Relaxed structures: Pm-3m Ti3InN(100) on Fm-3m Au(111)

5 cells of Ti3InN(100) on 12 of Au(111), with [011] along [10-1]; the film is strained by +2.3% and −1.6% in the plane and −0.2% along its normal. The learned potential PET-MAD placed the film on the substrate, for up to three pairs of terminations. DFT then relaxed up to 6 Å on each side of the interface, with the rest of the substrate held and the rest of the film rigid, and the same atoms of each slab alone.

The interface (60 Au, 15 In, 15 N and 45 Ti atoms), relaxed in r2SCAN+rVV10:
135
Lattice="5.8147 0 0 -2.9074 15.107 0 0 0 35.84" pbc="T T F"
Au 0.002 1.676 6.581
Au 2.909 1.676 6.581
Au 1.455 4.194 6.581
Au 4.362 4.194 6.581
Au 0.002 6.712 6.581
Au 2.909 6.712 6.581
Au -1.452 9.229 6.581
Au 1.455 9.229 6.581
Au 0.002 11.747 6.581
Au 2.909 11.747 6.581
Au -1.452 14.265 6.581
Au 1.455 14.265 6.581
Au 1.454 2.514 9.009
Au 4.361 2.514 9.009
Au 0 5.032 9.009
Au 2.908 5.032 9.009
Au 1.454 7.55 9.009
Au 4.361 7.55 9.009
Au 0 10.067 9.009
Au 2.908 10.067 9.009
Au -1.453 12.585 9.009
Au 1.454 12.585 9.009
Au 0 15.103 9.009
Au 2.908 15.103 9.009
Au 1.454 0.839 11.38
Au 4.361 0.839 11.38
Au 0 3.357 11.38
Au 2.907 3.357 11.38
Au 1.454 5.875 11.38
Au 4.361 5.875 11.38
Au 0 8.393 11.38
Au 2.907 8.393 11.38
Au -1.454 10.911 11.38
Au 1.454 10.911 11.38
Au 0 13.428 11.38
Au 2.907 13.428 11.38
Au 2.931 6.755 13.649
Au 1.445 4.173 13.704
Au -0.01 6.69 13.712
Au 1.485 9.246 13.702
Au -1.42 9.271 13.693
Au -0.004 11.808 13.715
Au 1.475 14.221 13.729
Au -0.079 1.608 13.781
Au 4.393 4.125 13.816
Au 2.881 11.754 13.762
Au 2.878 1.675 13.886
Au -1.447 14.328 13.859
Au 2.873 5.25 15.962
Au 0.097 10.099 16.04
Au 1.137 2.624 16.065
Au -1.427 7.631 16.097
Au 1.423 7.593 16.08
Au -1.523 12.475 16.082
Au 4.013 0.271 16.171
Au 2.991 9.982 16.19
Au 0.032 5.173 16.271
Au 1.335 12.572 16.331
Au -1.84 15.085 16.735
Au 3.926 2.933 16.812
Ti 2.711 7.712 18.45
Ti 2.438 1.458 18.523
Ti 2.156 4.592 18.486
Ti -0.224 7.338 18.473
Ti -0.991 10.335 18.468
Ti 1.913 10.696 18.477
Ti -0.333 13.401 18.46
Ti 2.531 13.592 18.516
Ti 5.36 1.454 18.555
Ti -0.717 4.433 18.718
N 0.924 2.997 18.897
N 3.812 6.054 18.882
N 0.841 9.027 18.865
N -2.082 11.973 18.873
N 0.953 14.995 18.899
In 3.795 2.935 20.802
In 0.909 5.981 20.788
In 3.782 9.002 20.816
In 0.846 12.022 20.794
In -1.966 15.029 20.773
Ti 0.91 2.934 20.899
Ti 3.801 6.03 20.883
Ti 0.877 9 20.855
Ti -2.063 12 20.867
Ti 0.94 15.022 20.883
Ti 2.363 1.434 22.929
Ti 5.271 1.425 22.937
Ti -0.584 4.435 22.914
Ti 2.318 4.479 22.924
Ti -0.518 7.45 22.934
Ti 2.384 7.51 22.927
N 0.882 8.994 22.94
Ti -0.618 10.472 22.925
Ti 2.283 10.537 22.927
N -2.027 12.008 22.947
Ti -0.541 13.504 22.921
Ti 2.372 13.537 22.927
N 0.897 2.944 22.962
N 3.803 5.967 22.952
N 0.905 15.026 22.953
Ti 0.892 2.943 25.008
In 3.798 2.943 25.02
In 0.891 5.965 25.02
Ti 3.799 5.964 25.008
Ti 0.892 8.986 25.008
In 3.798 8.986 25.02
Ti -2.016 12.007 25.008
In 0.891 12.008 25.02
In -2.017 15.029 25.02
Ti 0.892 15.029 25.008
N 0.886 2.941 27.04
N 3.793 5.962 27.04
N 0.886 8.983 27.04
N -2.021 12.005 27.04
N 0.886 15.026 27.04
Ti 2.345 1.434 27.158
Ti 5.25 1.428 27.155
Ti 2.342 4.449 27.155
Ti -0.563 4.455 27.158
Ti -0.565 7.471 27.155
Ti 2.345 7.477 27.158
Ti -0.563 10.498 27.158
Ti 2.342 10.492 27.155
Ti -0.565 13.514 27.155
Ti 2.345 13.52 27.158
Ti 0.891 2.941 29.085
Ti 3.799 5.962 29.085
Ti 0.891 8.984 29.085
Ti -2.016 12.005 29.085
Ti 0.891 15.027 29.085
In 3.798 2.943 29.264
In 0.891 5.964 29.264
In 3.798 8.985 29.264
In 0.891 12.007 29.264
In -2.016 15.028 29.264

The strained slab of Pm-3m Ti3InN(100) alone (15 In, 15 N and 45 Ti atoms), relaxed in r2SCAN+rVV10:
75
Lattice="5.8147 0 0 -2.9074 15.107 0 0 0 24" pbc="T T F"
N 0.885 2.947 6.704
N 3.793 5.968 6.704
N 0.886 8.99 6.704
N -2.022 12.011 6.704
N 0.885 15.032 6.704
Ti 2.339 1.437 6.967
Ti 5.246 1.437 6.968
Ti -0.568 4.458 6.967
Ti 2.339 4.458 6.968
Ti -0.568 7.479 6.969
Ti 2.339 7.48 6.967
Ti -0.568 10.501 6.967
Ti 2.339 10.501 6.969
Ti -0.568 13.522 6.969
Ti 2.339 13.523 6.967
Ti 0.886 2.948 8.912
In 3.793 2.947 8.918
In 0.886 5.969 8.918
Ti 3.793 5.969 8.912
Ti 0.886 8.991 8.912
In 3.793 8.99 8.918
Ti -2.021 12.012 8.912
In 0.886 12.012 8.918
In -2.022 15.033 8.918
Ti 0.886 15.033 8.912
Ti 2.34 1.437 10.989
Ti 5.248 1.438 10.989
N 0.887 2.948 10.976
Ti -0.567 4.457 10.99
Ti 2.34 4.46 10.989
N 3.794 5.969 10.976
Ti -0.567 7.481 10.989
Ti 2.34 7.479 10.989
N 0.887 8.991 10.976
Ti -0.567 10.5 10.99
Ti 2.34 10.502 10.989
N -2.02 12.012 10.976
Ti -0.567 13.524 10.989
Ti 2.339 13.522 10.99
N 0.887 15.034 10.976
Ti 0.886 2.947 13.053
In 3.792 2.948 13.064
In 0.885 5.969 13.064
Ti 3.793 5.969 13.053
Ti 0.886 8.99 13.053
In 3.792 8.991 13.064
Ti -2.022 12.011 13.053
In 0.885 12.012 13.064
In -2.023 15.033 13.064
Ti 0.886 15.033 13.053
N 0.88 2.945 15.084
N 3.787 5.966 15.084
N 0.88 8.988 15.084
N -2.027 12.009 15.084
N 0.88 15.031 15.084
Ti 2.339 1.438 15.202
Ti 5.243 1.432 15.2
Ti -0.569 4.46 15.202
Ti 2.336 4.454 15.2
Ti -0.571 7.475 15.2
Ti 2.339 7.481 15.202
Ti -0.569 10.503 15.202
Ti 2.336 10.496 15.2
Ti -0.571 13.518 15.2
Ti 2.339 13.524 15.202
Ti 0.885 2.945 17.13
Ti 3.792 5.967 17.13
Ti 0.885 8.988 17.13
Ti -2.022 12.009 17.13
Ti 0.885 15.031 17.13
In 3.792 2.947 17.308
In 0.885 5.968 17.308
In 3.792 8.99 17.308
In 0.885 12.011 17.308
In -2.022 15.033 17.308

The interface (60 Au, 15 In, 15 N and 45 Ti atoms), relaxed in r2SCAN+rVV10:
135
Lattice="5.8147 0 0 -2.9074 15.107 0 0 0 35.84" pbc="T T F"
Au 0.002 1.676 6.658
Au 2.909 1.676 6.658
Au 1.455 4.194 6.658
Au 4.362 4.194 6.658
Au 0.002 6.712 6.658
Au 2.909 6.712 6.658
Au -1.452 9.229 6.658
Au 1.455 9.229 6.658
Au 0.002 11.747 6.658
Au 2.909 11.747 6.658
Au -1.452 14.265 6.658
Au 1.455 14.265 6.658
Au 1.454 2.514 9.086
Au 4.361 2.514 9.086
Au 0 5.032 9.086
Au 2.908 5.032 9.086
Au 1.454 7.55 9.086
Au 4.361 7.55 9.086
Au 0 10.067 9.086
Au 2.908 10.067 9.086
Au -1.453 12.585 9.086
Au 1.454 12.585 9.086
Au 0 15.103 9.086
Au 2.908 15.103 9.086
Au 1.454 0.839 11.457
Au 4.361 0.839 11.457
Au 0 3.357 11.457
Au 2.907 3.357 11.457
Au 1.454 5.875 11.457
Au 4.361 5.875 11.457
Au 0 8.393 11.457
Au 2.907 8.393 11.457
Au -1.454 10.911 11.457
Au 1.454 10.911 11.457
Au 0 13.428 11.457
Au 2.907 13.428 11.457
Au 0.009 1.693 13.777
Au 2.917 1.703 13.759
Au 1.459 4.225 13.76
Au 4.372 4.227 13.758
Au -1.443 14.21 13.774
Au 1.459 14.209 13.774
Au 0.011 6.757 13.902
Au 2.918 6.764 13.892
Au -1.441 9.22 13.852
Au 1.464 9.217 13.854
Au 0.01 11.73 13.862
Au 2.917 11.729 13.883
Au 0.007 0.025 16.061
Au 2.915 0.028 16.064
Au 0.007 4.899 16.15
Au 2.915 4.941 16.125
Au 1.459 2.463 16.213
Au 4.38 2.465 16.213
Au 0.015 10.027 16.228
Au 2.924 10.131 16.247
Au -1.446 12.675 16.429
Au 1.483 12.673 16.423
Au -1.428 7.441 16.527
Au 1.464 7.441 16.527
In 2.933 2.665 18.617
Ti 0.024 2.764 18.599
Ti 2.942 5.73 18.664
In 0.034 5.767 18.705
Ti 0.026 8.748 18.671
In 2.935 8.703 18.672
Ti 2.931 11.643 18.656
In 0.025 11.687 18.658
Ti 0.036 14.668 18.665
In 2.942 14.709 18.699
Ti 1.484 1.155 20.697
Ti 4.39 1.155 20.696
N 0.03 2.663 20.673
Ti 1.483 4.176 20.697
Ti 4.394 4.177 20.699
N 2.937 5.687 20.707
N 0.028 8.706 20.721
Ti -1.428 10.213 20.735
Ti 1.484 10.213 20.734
N 2.936 11.724 20.712
N 0.03 14.748 20.7
Ti 1.489 7.202 20.785
Ti 4.385 7.201 20.785
Ti -1.419 13.23 20.756
Ti 1.479 13.23 20.756
Ti 0.03 2.657 22.778
In 2.938 2.662 22.784
In 0.031 5.672 22.803
Ti 2.938 5.652 22.796
Ti 0.029 8.717 22.804
In 2.937 8.71 22.816
In 0.03 11.726 22.807
Ti 2.937 11.726 22.798
Ti 0.029 14.771 22.793
In 2.937 14.756 22.795
Ti 4.389 1.147 24.887
Ti 1.484 1.154 24.889
N 0.028 2.66 24.865
Ti 1.482 4.169 24.887
Ti 4.391 4.175 24.889
N 2.935 5.682 24.865
Ti 1.484 7.197 24.889
Ti 4.389 7.19 24.887
N 0.028 8.703 24.865
Ti -1.423 10.218 24.889
Ti 1.482 10.212 24.887
N 2.935 11.725 24.865
Ti -1.425 13.233 24.887
Ti 1.484 13.239 24.889
N 0.028 14.746 24.865
In 2.941 2.663 26.949
In 0.033 5.685 26.949
In 2.941 8.706 26.949
In 0.033 11.727 26.949
In 2.941 14.749 26.949
Ti 0.032 2.663 26.96
Ti 2.939 5.684 26.96
Ti 0.032 8.706 26.96
Ti 2.939 11.727 26.96
Ti 0.032 14.749 26.96
Ti 1.49 1.147 28.928
Ti 4.394 1.149 28.928
Ti 1.486 4.171 28.928
Ti 4.398 4.168 28.928
Ti 1.49 7.189 28.928
Ti 4.394 7.192 28.928
Ti -1.417 10.211 28.928
Ti 1.486 10.214 28.928
Ti -1.421 13.235 28.928
Ti 1.49 13.232 28.928
N 0.037 2.658 29.179
N 2.945 5.68 29.179
N 0.037 8.701 29.179
N 2.945 11.722 29.179
N 0.037 14.744 29.179

The strained slab of Pm-3m Ti3InN(100) alone (15 In, 15 N and 45 Ti atoms), relaxed in r2SCAN+rVV10:
75
Lattice="5.8147 0 0 -2.9074 15.107 0 0 0 24" pbc="T T F"
In 2.938 2.659 6.703
In 0.031 5.68 6.703
In 2.938 8.702 6.703
In 0.031 11.723 6.703
In 2.938 14.745 6.703
Ti 0.031 2.659 6.844
Ti 2.938 5.681 6.844
Ti 0.031 8.702 6.844
Ti 2.938 11.723 6.844
Ti 0.031 14.745 6.844
Ti 1.484 1.148 8.886
Ti 4.391 1.148 8.887
N 0.03 2.659 8.853
Ti 1.484 4.17 8.887
Ti 4.391 4.17 8.886
N 2.938 5.68 8.853
Ti 1.484 7.191 8.886
Ti 4.391 7.191 8.887
N 0.03 8.701 8.853
Ti -1.423 10.212 8.886
Ti 1.484 10.212 8.887
N 2.938 11.723 8.853
Ti -1.423 13.234 8.887
Ti 1.484 13.234 8.886
N 0.03 14.744 8.853
Ti 0.03 2.659 10.929
In 2.938 2.659 10.941
In 0.03 5.68 10.941
Ti 2.937 5.68 10.929
Ti 0.03 8.701 10.929
In 2.938 8.701 10.941
In 0.03 11.723 10.941
Ti 2.937 11.723 10.929
Ti 0.03 14.744 10.929
In 2.938 14.744 10.941
Ti 4.39 1.144 13.018
Ti 1.484 1.151 13.02
N 0.028 2.657 12.997
Ti 1.482 4.166 13.018
Ti 4.392 4.172 13.02
N 2.935 5.679 12.997
Ti 1.484 7.193 13.02
Ti 4.39 7.187 13.018
N 0.028 8.7 12.997
Ti -1.423 10.215 13.02
Ti 1.482 10.209 13.018
N 2.935 11.722 12.997
Ti -1.425 13.23 13.018
Ti 1.484 13.236 13.02
N 0.028 14.743 12.997
Ti 0.032 2.66 15.092
In 2.941 2.66 15.08
In 0.033 5.681 15.08
Ti 2.939 5.681 15.092
Ti 0.032 8.703 15.092
In 2.941 8.703 15.08
In 0.033 11.724 15.08
Ti 2.94 11.724 15.092
Ti 0.032 14.745 15.092
In 2.941 14.746 15.08
Ti 1.49 1.143 17.06
Ti 4.394 1.146 17.06
Ti 1.487 4.168 17.06
Ti 4.398 4.165 17.06
Ti 1.49 7.186 17.06
Ti 4.394 7.189 17.06
Ti -1.417 10.208 17.06
Ti 1.487 10.21 17.06
Ti -1.421 13.232 17.06
Ti 1.49 13.229 17.06
N 0.037 2.655 17.31
N 2.945 5.676 17.31
N 0.037 8.698 17.31
N 2.945 11.719 17.31
N 0.037 14.741 17.31
